Relaxed surfaces of Y3ZrO6 (R-3)

Miller indices refer to the conventional cell with roughly a = 9.6 Å, c = 11.3 Å. A slab's termination, or an adsorbate's site, needn't be the most stable one. Unless it was free, the lattice is the bulk crystal's, which may come from another functional.

A (21-34) slab (96 O, 48 Y and 16 Zr atoms), relaxed in r2SCAN with the first 56 atoms held:
160
Lattice="6.6194 0 0 0.3279 21.0847 0 0 0 30.9446" pbc="T T F"
O 2.642 10.948 12.418
O 6.62 12.835 12.38
O 5.061 9.57 12.472
Y 2.685 17.591 12.639
O 0.342 17.284 12.736
Y 5.918 2.299 12.765
O 1.829 19.709 12.792
Y 1.285 5.691 12.914
Y 4.515 5.484 13.878
Y 6.501 8.876 14.027
O 4.299 12.551 14
O 5.785 14.976 14.057
Y 3.443 14.669 14.153
O 0.739 1.605 14.321
O 3.157 0.227 14.374
Zr 2.818 2.446 14.434
O 2.167 9.075 14.422
Zr 6.291 12.988 14.434
O 3.796 16.902 14.447
O 6.127 19.425 14.412
O 4.897 3.287 14.548
O 2.479 4.665 14.495
O 6.456 6.551 14.456
Y 2.521 11.308 14.715
O 0.179 11.001 14.812
Y 6.082 17.101 14.841
O 1.665 13.426 14.868
Y 1.449 20.493 14.99
Y 4.679 20.285 15.955
Y 6.337 2.593 16.103
O 4.135 6.268 16.077
O 5.621 8.693 16.133
Y 3.279 8.386 16.229
O 0.903 16.406 16.397
O 6.292 0.268 16.533
O 2.003 2.792 16.498
Zr 6.128 6.705 16.51
O 3.632 10.619 16.523
O 5.963 13.142 16.488
O 3.321 15.029 16.45
Zr 2.982 17.248 16.51
O 5.061 18.089 16.624
O 2.642 19.466 16.571
Y 2.357 5.025 16.791
O 6.634 4.717 16.888
O 1.501 7.142 16.944
Y 5.918 10.817 16.917
Y 1.285 14.21 17.066
Y 4.515 14.002 18.031
O 5.457 2.41 18.209
Y 6.501 17.395 18.18
O 4.299 21.069 18.153
Y 3.115 2.102 18.306
O 3.157 8.746 18.526
O 0.739 10.123 18.473
O 5.799 6.859 18.564
O 5.624 12.865 7.833
Y 4.515 3.063 7.867
Y 0.196 6.673 7.861
O 4.187 10.532 7.926
Y 3.398 12.603 8.023
O 4.945 1.015 8.138
Zr 6.157 10.939 8.137
O 6.329 4.52 8.175
O 1.389 20.528 8.24
O 3.607 19.133 8.291
O 2.207 7.01 8.436
O 0.161 8.911 8.407
O 3.666 14.812 8.355
O 6.371 17.047 8.395
O 2.661 2.263 8.488
Zr 3.046 0.126 8.643
O 1.594 11.412 8.606
Y 5.949 14.956 8.62
Y 2.49 9.24 8.656
Y 1.491 18.426 8.675
Y 6.395 0.372 9.712
Y 4.811 18.138 9.699
O 5.732 6.583 9.829
O 4.189 4.122 9.865
O 1.029 14.38 10.034
Y 3.383 6.229 10.078
Zr 6.232 4.529 10.214
O 6.008 10.987 10.188
Zr 3.022 15.096 10.221
O 2.696 17.139 10.239
O 3.755 8.485 10.337
O 6.783 19.139 10.298
O 3.416 12.891 10.375
O 2.021 0.585 10.477
O 0.049 2.56 10.58
Y 2.417 2.803 10.612
Y 6.088 8.662 10.618
O 5.05 15.526 10.631
O 1.601 4.983 10.759
Y 1.395 11.931 10.804
Y 4.68 11.707 11.813
O 5.659 0.194 12.045
Y 6.747 15.194 11.973
O 4.469 18.749 11.95
Zr 2.778 8.857 12.134
Y 3.641 20.951 12.053
O 0.864 7.919 12.235
O 5.909 4.705 12.32
O 2.423 15.285 12.34
Zr 6.466 19.333 12.333
O 3.621 2.138 12.411
O 3.314 6.657 12.41
O 2.486 13.036 18.534
O 2.179 17.555 18.533
Zr 5.953 0.361 18.612
O 3.377 4.408 18.604
O 6.51 14.989 18.625
O 4.936 11.775 18.709
Zr 3.022 10.837 18.81
O 6.76 19.5 18.899
Y 2.487 19.827 18.891
O 1.331 0.945 18.994
Y 5.672 4.499 18.972
Y 1.12 7.986 19.131
Y 4.405 7.763 20.141
O 4.199 14.71 20.185
O 0.75 4.168 20.313
Y 6.331 11.031 20.327
Y 3.383 16.891 20.333
O 5.751 17.134 20.365
O 3.778 19.108 20.468
O 5.636 0.555 20.646
O 2.384 6.803 20.569
O 2.044 11.209 20.608
O 3.104 2.554 20.706
Zr 2.778 4.598 20.723
Zr 6.187 15.164 20.731
O 6.411 8.707 20.757
O 4.771 5.313 20.911
Y 2.416 13.465 20.867
O 6.687 13.111 21.116
O 1.611 15.571 21.079
Y 0.988 1.556 21.246
Y 6.024 19.322 21.232
Y 4.308 1.268 22.269
Y 6.47 4.738 22.325
O 4.205 8.282 22.339
Y 3.309 10.453 22.289
Zr 2.753 19.568 22.301
O 6.048 2.647 22.55
O 5.638 10.783 22.538
O 3.592 12.683 22.508
O 3.139 17.43 22.457
O 2.133 4.882 22.59
O 2.193 0.56 22.654
O 4.738 20.251 22.704
Zr 6.262 8.755 22.808
O 6.09 15.174 22.77
O 0.854 18.679 22.806
Y 2.401 7.09 22.922
O 1.613 9.162 23.019
O 0.176 6.828 23.112
Y 5.604 13.021 23.084
Y 1.285 16.63 23.078

A (11-20) slab (60 O, 30 Y and 10 Zr atoms), relaxed in r2SCAN with the first 38 atoms held:
100
Lattice="6.6194 0 0 -0.3279 9.2387 0 0 0 38.7548" pbc="T T F"
O 4.463 4.421 15.222
O 1.231 0.267 15.445
Y 6.082 7.803 15.503
O 0.164 2.84 15.677
O 3.796 7.535 15.854
Y 2.685 5.608 16.027
O 0.342 5.83 16.26
O 3.649 0.918 16.66
Y 4.843 2.789 16.89
Y 1.613 1.831 17.126
O 2.806 3.701 17.356
O 5.785 8.028 17.756
Y 3.443 8.25 17.99
O 2.331 6.323 18.162
O 6.291 1.779 18.339
Y 0.046 6.055 18.514
O 5.225 4.353 18.572
O 1.993 0.198 18.794
Zr 0 0 19.377
Zr 3.146 4.619 19.377
O 4.299 9.04 19.96
Y 6.246 3.183 20.241
O 1.067 4.886 20.183
O 0 7.46 20.416
O 3.96 2.916 20.592
Y 2.849 0.989 20.765
O 0.506 1.21 20.999
O 3.485 5.537 21.398
Y 4.679 7.408 21.628
Y 1.449 6.45 21.865
O 2.642 8.321 22.095
O 5.949 3.409 22.494
Y 3.607 3.631 22.728
O 2.495 1.704 22.901
O 6.127 6.398 23.077
Y 0.21 1.436 23.252
O 5.061 8.972 23.31
O 1.829 4.818 23.533
Y 1.767 1.835 7.711
O 2.505 3.588 8.42
O 5.776 7.994 8.425
Y 3.554 8.282 8.516
O 6.542 1.913 8.944
O 2.504 6.478 8.991
Y 0.27 6.237 9.196
O 2.113 0.268 9.325
O 5.202 4.916 9.535
Zr 0.064 0.123 9.85
Zr 3.189 4.711 9.876
O 4.365 9.106 10.499
Y 6.165 3.265 10.725
O 1.171 4.786 10.783
O 0.105 7.522 11.009
O 3.836 2.986 11.076
Y 2.916 0.971 11.349
O 0.62 1.292 11.545
O 3.553 5.69 11.925
Y 4.781 7.532 12.201
Y 1.518 6.517 12.508
O 2.719 8.376 12.631
O 5.874 3.358 13.034
Y 3.593 3.745 13.186
O 2.658 1.715 13.522
O 6.075 6.385 13.615
Y 0.331 1.483 13.746
O 5.064 9.103 13.896
O 1.801 4.755 14.039
Zr 6.446 4.635 14.641
Zr 2.835 9.013 14.666
Zr 3.456 0.226 24.089
Zr -0.155 4.604 24.114
O 4.491 4.483 24.715
O 1.227 0.135 24.858
Y 5.961 7.755 25.008
O 0.216 2.854 25.14
O 3.633 7.524 25.233
Y 2.699 5.494 25.569
O 0.418 5.881 25.721
O 3.572 0.863 26.123
Y 4.773 2.722 26.247
Y 1.51 1.707 26.554
O 2.738 3.549 26.83
O 5.672 7.947 27.21
Y 3.376 8.268 27.406
O 6.186 1.717 27.746
O 2.456 6.253 27.679
O 5.121 4.453 27.972
Y 0.126 5.974 28.03
O 1.926 0.133 28.255
Zr 3.102 4.528 28.878
Zr 6.228 9.116 28.905
O 1.089 4.322 29.219
O 4.178 8.971 29.429
Y 6.022 3.002 29.559
O 3.788 2.761 29.764
O -0.251 7.326 29.811
Y 2.738 0.956 30.239
O 0.516 1.244 30.329
O 3.787 5.651 30.335
Y 4.525 7.404 31.044

A (11-20) slab (36 O, 18 Y and 6 Zr atoms), relaxed in r2SCAN+rVV10 with the first 22 atoms held:
60
Lattice="6.6043 0 0 -0.3113 9.2239 0 0 0 29.0773" pbc="T T F"
O 0.352 5.819 11.978
O 3.646 0.914 12.375
Y 4.836 2.782 12.601
Y 1.613 1.83 12.841
O 2.802 3.698 13.068
O 5.785 8.016 13.464
Y 3.449 8.234 13.702
O 2.334 6.314 13.876
O 6.277 1.777 14.048
Y 0.053 6.045 14.223
O 5.218 4.347 14.275
O 1.99 0.196 14.5
Zr 0 0 15.084
Zr 3.146 4.612 15.084
O 4.303 9.027 15.667
Y 6.24 3.179 15.944
O 1.075 4.877 15.892
O 0.016 7.447 16.119
O 3.959 2.909 16.291
Y 2.844 0.99 16.465
O 0.508 1.207 16.703
O 3.491 5.525 17.099
O 3.534 5.655 7.73
Y 1.534 6.454 8.138
Y 4.713 7.443 8.074
O 5.84 3.275 8.823
Y 3.642 3.726 8.837
O 2.689 8.085 8.795
Y 0.389 1.451 9.404
O 6.135 6.461 9.388
O 2.661 1.829 9.48
O 1.803 4.834 9.733
O 5.028 9.212 9.762
Zr 6.421 4.567 10.316
Zr 3.307 0.082 10.382
O 4.407 4.367 10.886
O 1.292 0.094 11.107
Y 5.988 7.79 11.287
O 0.155 2.762 11.363
O 3.682 7.5 11.534
Y 2.654 5.524 11.777
Y 4.673 7.376 17.35
Y 1.412 6.364 17.644
O 2.565 8.299 17.637
O 5.913 3.387 18.207
Y 3.625 3.685 18.469
O 2.66 1.644 18.627
O 6.092 6.427 18.768
Y 0.346 1.419 19.027
O 4.947 9.051 18.996
O 1.771 4.744 19.206
Zr 2.896 8.905 19.649
Zr 6.412 4.435 20.053
O 4.375 4.677 20.325
O 0.977 9.003 20.272
Y 5.939 7.635 20.591
O 0.163 2.682 20.726
Y 2.67 5.892 20.948
O 3.767 7.792 21.164
O 0.492 5.916 21.367

A (11-20) slab (36 O, 18 Y and 6 Zr atoms), relaxed in r2SCAN+rVV10 with the first 24 atoms held:
60
Lattice="6.6043 0 0 -0.3113 9.2239 0 0 0 29.2336" pbc="T T F"
O 3.491 5.525 11.908
Y 4.68 7.394 12.134
Y 1.457 6.442 12.375
O 2.647 8.31 12.601
O 5.941 3.404 12.998
Y 3.605 3.622 13.235
O 2.49 1.702 13.409
O 6.122 6.389 13.581
Y 0.209 1.433 13.757
O 5.063 8.959 13.809
O 1.834 4.808 14.033
Zr 3.302 0 14.617
Zr -0.156 4.612 14.617
O 4.459 4.415 15.2
O 1.23 0.265 15.425
Y 6.084 7.791 15.477
O 0.171 2.835 15.653
O 3.803 7.521 15.824
Y 2.688 5.602 15.999
O 0.352 5.819 16.236
O 3.646 0.914 16.633
Y 4.836 2.782 16.859
Y 1.613 1.83 17.099
O 2.802 3.698 17.326
Y 1.636 1.725 7.668
O 5.675 7.902 8.371
O 2.41 3.406 8.499
Y 3.462 8.169 8.466
O 6.408 1.825 8.902
O 2.45 6.358 8.969
Y 0.202 6.154 9.115
O 1.988 0.167 9.279
O 5.131 4.834 9.499
Zr 6.544 0.047 9.822
Zr 3.133 4.596 9.886
O 4.248 8.971 10.453
Y 6.116 3.196 10.703
O 1.108 4.755 10.755
O 0.016 7.419 10.936
O 3.827 2.88 11.088
Y 2.796 0.908 11.285
O 0.485 1.203 11.508
O 5.808 8.021 17.725
Y 3.497 8.316 17.949
O 2.466 6.344 18.146
O 6.277 1.805 18.297
O 5.185 4.469 18.478
Y 0.177 6.028 18.53
O 2.045 0.253 18.781
Zr 3.16 4.628 19.348
Zr -0.251 9.177 19.412
O 1.162 4.39 19.735
O 4.305 9.057 19.955
Y 6.091 3.07 20.118
O 3.843 2.865 20.265
O -0.115 7.399 20.332
O 3.883 5.817 20.734
Y 2.831 1.054 20.768
O 0.618 1.322 20.862
Y 4.657 7.498 21.566

A (10-11) slab (24 O, 12 Y and 4 Zr atoms), relaxed in r2SCAN+rVV10 with the first 15 atoms held:
40
Lattice="6.6043 0 0 -0.1556 6.6024 0 0 0 27.9501" pbc="T T F"
Zr 6.137 6.284 11.705
Y 4.524 3.401 11.961
O 4.148 5.729 11.971
O 5.966 1.664 12.253
O 2.491 3.707 12.943
Y 2.377 5.986 13.378
O 0.041 5.969 13.7
O 4.907 3.296 14.251
O 3.647 0.85 14.63
Y 5.929 1.286 14.58
Zr 2.835 2.903 15.005
Y 6.346 4.52 15.43
O 2.023 4.956 15.38
O 0.763 2.51 15.759
O 5.474 6.44 16.31
O 3.755 1.109 8.12
Y 5.94 1.461 8.063
O 4.996 3.492 8.207
Zr 3.049 2.958 8.522
Y 0.128 4.612 8.879
O 0.918 2.478 9.174
O 2.346 4.793 9.215
O 5.629 6.498 9.639
Y 3.267 6.581 9.968
O 3.335 2.292 10.51
O 6.446 4.284 11.133
O 1.668 0.248 11.427
Y 1.295 2.564 11.464
Y 3.185 6.398 16.657
O 3.129 2.032 16.959
O 6.314 4.156 17.697
Y 1.076 2.35 17.98
O 1.577 0.03 18.156
Y 4.357 3.181 18.322
Zr 5.968 6.126 18.525
O 3.987 5.491 18.615
O 5.758 1.535 18.73
O 2.407 3.353 19.403
Y 2.125 5.383 19.868
O 0.069 5.523 20.252

A (0001) slab (36 O, 18 Y and 6 Zr atoms), relaxed in r2SCAN+rVV10 with the first 20 atoms held:
60
Lattice="9.4493 0 0 4.7246 8.1833 0 0 0 25.5537" pbc="T T F"
O 10.258 3.595 11.372
O 7.434 5.686 11.372
O 10.657 7.086 11.372
O 3.689 1.456 11.743
O 6.344 2.467 11.743
O 4.141 4.261 11.743
Y 8.589 2.092 11.761
Y 12.792 6.392 11.761
Y 6.967 7.882 11.761
Zr 9.449 5.456 12.321
O 7.83 0.261 12.898
Y 5.585 0.635 12.88
O 1.036 1.272 12.898
Y 2.482 3.029 12.88
Y 6.107 4.519 12.88
O 5.308 6.651 12.898
O 8.242 3.825 13.269
O 11.465 5.225 13.269
O 8.641 7.316 13.269
Zr 0 0 14.182
O 7.58 0.228 7.652
O 1.132 1.504 7.652
O 5.462 6.451 7.652
Y 3.195 0.893 8.169
Y 7.078 2.321 8.169
Y 3.9 4.97 8.169
O 8.346 4.034 8.289
O 11.232 5.211 8.289
O 8.77 7.122 8.289
Zr 0 0 8.433
Y 10.303 3.363 8.974
Y 7.21 5.762 8.974
Y 10.835 7.241 8.974
O 5.341 1.239 9.143
O 3.127 2.938 9.143
O 5.706 4.006 9.143
O 8.691 1.646 9.68
O 13.128 6.703 9.68
O 6.53 8.017 9.68
Zr 4.725 2.728 10.415
O 5.469 0.927 15.011
O 2.792 2.983 15.011
O 5.912 4.273 15.011
O 8.92 1.573 15.475
Y 8.053 3.668 15.519
Y 11.695 5.14 15.519
O 13.076 6.938 15.475
Y 8.599 7.558 15.519
O 6.352 7.856 15.475
Zr 4.725 2.728 16.179
Y 7.269 0.441 16.705
Y 1.472 1.667 16.705
Y 5.433 6.075 16.705
O 3.588 1.214 16.938
O 6.604 2.501 16.938
O 3.982 4.469 16.938
O 10.141 3.752 17.038
O 7.628 5.708 17.038
O 10.579 6.907 17.038
Zr 9.449 5.456 17.746

A (21-34) slab (60 O, 30 Y and 10 Zr atoms), relaxed in r2SCAN+rVV10 with the first 30 atoms held:
100
Lattice="6.6043 0 0 0.3113 21.0294 0 0 0 24.7002" pbc="T T F"
Y 2.533 2.77 10.561
O 0.196 2.461 10.653
O 1.678 4.884 10.71
Y 6.084 8.547 10.685
Y 1.457 11.927 10.833
Y 4.68 11.725 11.795
Y 6.657 15.105 11.943
O 4.459 18.769 11.918
O 5.63 0.162 11.975
Y 3.605 20.883 12.067
O 0.919 7.849 12.234
O 5.966 4.597 12.329
O 3.335 6.48 12.287
O 2.334 15.299 12.337
O 3.647 2.085 12.363
Zr 2.991 8.692 12.35
O 2.647 10.904 12.413
O 6.62 12.786 12.371
Zr 6.449 19.207 12.35
O 5.063 9.535 12.466
Y 2.688 17.53 12.634
O 0.352 17.222 12.725
Y 5.929 2.279 12.757
O 1.834 19.645 12.783
Y 1.302 5.658 12.906
Y 4.524 5.457 13.867
Y 6.502 8.836 14.015
O 4.303 12.5 13.99
O 5.785 14.922 14.047
Y 3.449 14.614 14.139
Y 4.575 3.021 7.806
O 5.643 12.794 7.841
Y 0.256 6.625 7.876
O 4.211 10.469 7.978
Y 3.422 12.545 8.05
O 5.005 0.985 8.153
O 6.403 4.429 8.166
Zr 6.175 10.868 8.222
O 1.427 20.461 8.218
O 3.643 14.749 8.342
O 3.653 19.071 8.3
O 2.717 2.241 8.449
O 2.25 6.953 8.431
O 6.375 16.979 8.369
O 0.215 8.842 8.458
Zr 3.092 0.098 8.612
O 1.632 11.335 8.608
Y 5.916 14.897 8.599
Y 2.537 9.176 8.716
Y 1.506 18.358 8.657
Y 6.446 0.329 9.734
Y 4.829 18.029 9.707
O 4.282 4.029 9.842
O 5.809 6.473 9.853
Y 3.451 6.16 10.048
O 1.009 14.301 10.006
Zr 6.308 4.431 10.182
O 6.062 10.914 10.228
Zr 2.968 15.078 10.219
O 2.688 17.097 10.175
O 6.778 19.071 10.279
O 2.089 0.55 10.433
O 3.816 8.374 10.357
O 3.441 12.881 10.362
O 5.007 15.534 10.579
O 0.975 1.85 14.121
O 2.54 4.503 14.338
O 2.165 9.01 14.343
O 3.893 16.834 14.267
O 6.119 19.343 14.421
O 3.293 0.287 14.525
Zr 3.014 2.306 14.481
O 6.524 6.47 14.472
Zr 6.278 12.953 14.518
O 4.973 3.083 14.694
Y 2.531 11.224 14.652
O 0.172 10.91 14.847
O 1.7 13.355 14.858
Y 6.14 17.055 14.967
Y 1.464 20.384 14.993
Y 3.445 8.208 15.984
Y 4.787 20.055 16.043
Y 0.066 2.486 16.101
O 4.349 6.049 16.092
Zr 2.89 17.286 16.088
O 5.766 8.542 16.242
O 6.211 0.405 16.331
O 3.732 10.431 16.269
O 3.265 15.143 16.251
O 2.339 2.634 16.359
O 2.64 19.343 16.4
Zr 6.411 6.516 16.478
O 6.183 12.955 16.534
O 0.977 16.399 16.547
O 4.866 17.953 16.482
Y 2.56 4.839 16.65
O 1.77 6.915 16.722
Y 5.726 10.759 16.825
O 0.339 4.59 16.859
Y 1.406 14.363 16.894

A (0001) slab (72 O, 36 Y and 12 Zr atoms), relaxed in r2SCAN+rVV10 with the first 42 atoms held:
120
Lattice="9.4493 0 0 0 16.3666 0 0 0 26.4661" pbc="T T F"
Zr 4.725 2.728 11.372
Zr 0 10.911 11.372
O 8.641 1.861 12.284
O 3.517 6.553 12.284
O 6.74 7.953 12.284
O 3.916 10.044 12.284
O 8.242 14.736 12.284
O 2.016 16.136 12.284
O 5.308 1.195 12.656
O 3.106 2.989 12.656
Y 0.86 3.363 12.674
O 5.76 3.999 12.656
Y 7.207 5.757 12.674
Y 1.382 7.247 12.674
O 0.583 9.378 12.656
O 7.83 11.172 12.656
Y 5.585 11.546 12.674
O 1.036 12.183 12.656
Y 2.482 13.94 12.674
Y 6.107 15.43 12.674
Zr 0 0 13.233
Zr 4.725 8.183 13.233
Y 3.343 0.937 13.793
Y 6.967 2.427 13.793
O 8.414 4.184 13.811
Y 3.864 4.82 13.793
O 1.619 5.194 13.811
O 8.866 6.988 13.811
Y 8.067 9.12 13.793
Y 2.242 10.61 13.793
O 3.689 12.367 13.811
Y 8.589 13.003 13.793
O 6.344 13.378 13.811
O 4.141 15.172 13.811
O 7.434 0.23 14.182
O 1.207 1.63 14.182
O 5.533 6.322 14.182
O 2.709 8.414 14.182
O 5.932 9.814 14.182
O 0.808 14.506 14.182
Zr 0 5.456 15.094
Zr 4.725 13.639 15.094
Zr 9.392 0.039 7.749
O 7.584 0.469 8.308
O 0.457 14.63 8.397
O 1.119 1.425 8.522
O 8.292 3.942 8.611
O 1.869 5.238 8.571
O 8.691 7.17 8.59
O 3.905 15.444 8.74
Y 5.439 0.631 8.911
Y 2.462 3.184 8.93
Y 0.767 8.728 8.944
Y 7.351 11.286 8.88
O 3.668 12.158 8.856
Y 1.492 12.679 8.934
O 6.515 13.296 8.92
Y 6.225 4.586 9.072
O 2.898 8.415 9.147
O 5.415 6.586 9.239
Zr 9.441 5.459 9.361
O 5.882 9.894 9.614
Zr 4.656 13.764 9.607
Y 3.328 6.4 9.906
Y 3.758 10.18 9.946
Y 8.549 2.129 9.988
O 4.138 4.232 10.038
Y 6.965 7.921 9.969
O 1.564 10.696 10.037
Y 8.067 14.567 10.034
Y 2.151 16.15 10.044
O 3.61 1.51 10.07
O 6.334 2.46 10.063
O 8.509 9.631 10.058
O 8.89 12.462 10.067
O 0.78 3.589 10.513
O 2.355 13.998 10.468
O 6.097 15.557 10.452
O 7.66 5.63 10.607
O 1.055 6.859 10.614
O 4.83 13.274 11.513
O 4.619 3.092 14.953
O 8.394 9.508 15.852
O 1.79 10.737 15.859
O 3.353 0.81 16.014
O 7.094 2.369 15.998
O 8.67 12.778 15.953
Y 7.298 0.217 16.422
Y 1.382 1.799 16.432
O 0.559 3.905 16.4
O 7.885 5.67 16.429
O 0.94 6.736 16.408
O 5.311 12.135 16.428
O 3.115 13.907 16.403
O 5.839 14.856 16.396
Y 5.691 6.186 16.52
Y 2.484 8.445 16.498
Y 0.9 14.238 16.478
Y 6.122 9.967 16.56
Zr 4.793 2.603 16.859
O 3.567 6.473 16.852
Zr 0.008 10.908 17.105
O 4.034 9.781 17.227
O 6.551 7.951 17.32
Y 3.224 11.78 17.394
O 2.934 3.071 17.546
Y 7.957 3.688 17.532
Y 8.682 7.639 17.522
Y 6.987 13.182 17.536
O 5.781 4.209 17.61
Y 2.098 5.08 17.586
Y 4.011 15.735 17.555
O 5.544 0.923 17.726
O 0.759 9.196 17.876
O 7.58 11.129 17.895
O 1.157 12.425 17.855
O 8.33 14.942 17.944
O 8.993 1.737 18.069
O 1.865 15.898 18.158
Zr 0.058 16.327 18.717

A (10-11) slab (24 O, 12 Y and 4 Zr atoms), relaxed in r2SCAN+rVV10 with the first 15 atoms held:
40
Lattice="6.6043 0 0 -0.1556 6.6024 0 0 0 27.8105" pbc="T T F"
O 3.335 2.258 11.773
O 6.464 4.301 12.464
O 1.678 0.236 12.745
Y 1.302 2.564 12.755
Zr 6.137 6.284 13.012
Y 4.524 3.401 13.269
O 4.148 5.729 13.279
O 5.966 1.664 13.56
O 2.491 3.707 14.251
Y 2.377 5.986 14.686
O 0.041 5.969 15.007
O 4.907 3.296 15.558
O 3.647 0.85 15.937
Y 5.929 1.286 15.888
Zr 2.835 2.903 16.312
O 2.374 3.766 7.948
Y 2.393 5.883 8.109
O 0.399 6.232 8.617
O 3.62 0.93 9.253
Y 5.966 1.321 9.324
O 4.996 3.373 9.542
Zr 2.981 2.97 9.606
Y 0.046 4.63 10.141
O 2.398 4.961 10.296
O 0.969 2.503 10.354
O 5.545 6.519 10.996
Y 3.424 0.047 11.377
O 2.066 4.939 16.69
Y 6.362 4.534 16.763
O 0.761 2.547 17.022
O 5.455 6.45 17.618
Y 3.061 6.416 18.058
O 3.14 2.138 18.323
O 6.451 4.244 19.12
O 1.4 0.212 19.195
Y 1.083 2.403 19.27
Y 4.421 3.276 19.596
Zr 5.951 6.255 19.559
O 4.078 5.444 19.768
O 5.786 1.599 20.067

A (21-31) slab (48 O, 24 Y and 8 Zr atoms), relaxed in r2SCAN+rVV10 with the first 32 atoms held:
80
Lattice="6.6043 0 0 -0.4669 14.6203 0 0 0 27.3056" pbc="T T F"
Y 3.294 11.076 11.578
Zr 2.991 7.202 11.715
Y 1.146 14.023 11.675
Y 4.836 0.382 11.755
Y 2.688 3.328 11.852
O 0.352 3.457 12.147
Y 6.084 5.568 12.066
O 3.803 5.201 12.308
O 2.802 1.098 12.493
O 0.919 7.192 12.566
O 1.523 11.941 12.717
O 5.81 13.583 12.8
Zr 6.137 11.567 13.206
O -0.14 9.55 13.612
O 4.148 11.192 13.694
O 5.218 1.321 13.845
O 3.335 7.415 13.918
O 2.334 3.312 14.103
Y 0.053 2.945 14.345
O 5.785 5.056 14.264
Y 3.449 5.185 14.559
Zr 3.146 1.311 14.696
Y 1.302 8.132 14.656
Y 4.524 9.111 14.736
Y 2.377 12.057 14.833
Y 5.773 14.297 15.047
O 0.041 12.186 15.128
O 3.492 13.93 15.288
O 1.075 1.301 15.547
O 2.491 9.827 15.474
O 1.678 6.05 15.698
O 5.966 7.692 15.78
O 3.773 4.684 8.232
O 5.886 2.061 8.342
O 0.553 7.072 8.258
O 2.633 0.423 8.417
O 4.749 13.396 8.358
Y 0.359 0.108 8.453
Y 3.681 2.491 8.569
Y 5.134 6.421 8.837
Y 1.971 9.037 8.771
Zr 2.787 13.086 8.798
Y 1.829 5.503 8.998
Y 5.759 11.506 9.132
O 0.036 9.572 9.314
O 3.418 11.067 9.306
O 3.131 7.269 9.36
O 1.867 3.196 9.711
O 0.733 12.996 9.71
O 6.275 4.891 9.877
Zr 6.481 2.863 10.148
O 0.172 0.804 10.63
O 4.453 2.441 10.665
O 3.189 13.329 10.941
O 5.096 7.284 11.047
O 2.21 9.128 11.129
O 5.52 10.962 11.329
Y -0.063 8.878 11.384
Zr 6.296 5.657 16.22
O 0.008 3.671 16.559
O 4.31 5.356 16.686
O 4.872 10.076 16.736
O 3.423 1.436 16.869
O 2.068 11.964 17.104
Y -0.21 11.572 17.277
O 5.439 13.69 17.289
Y 4.579 3.129 17.51
Y 1.415 2.222 17.635
Zr 2.783 9.931 17.593
Y 2.478 6.027 17.836
Y 2.963 13.926 17.758
Y 5.745 8.339 17.976
O 0.279 6.43 18.066
O 3.465 8.047 18.063
O 0.815 9.708 18.055
O 2.673 3.901 18.313
O 1.625 0.183 18.613
O 6.037 1.889 18.634
Zr 5.762 14.583 19.061
O 3.977 14.185 19.611
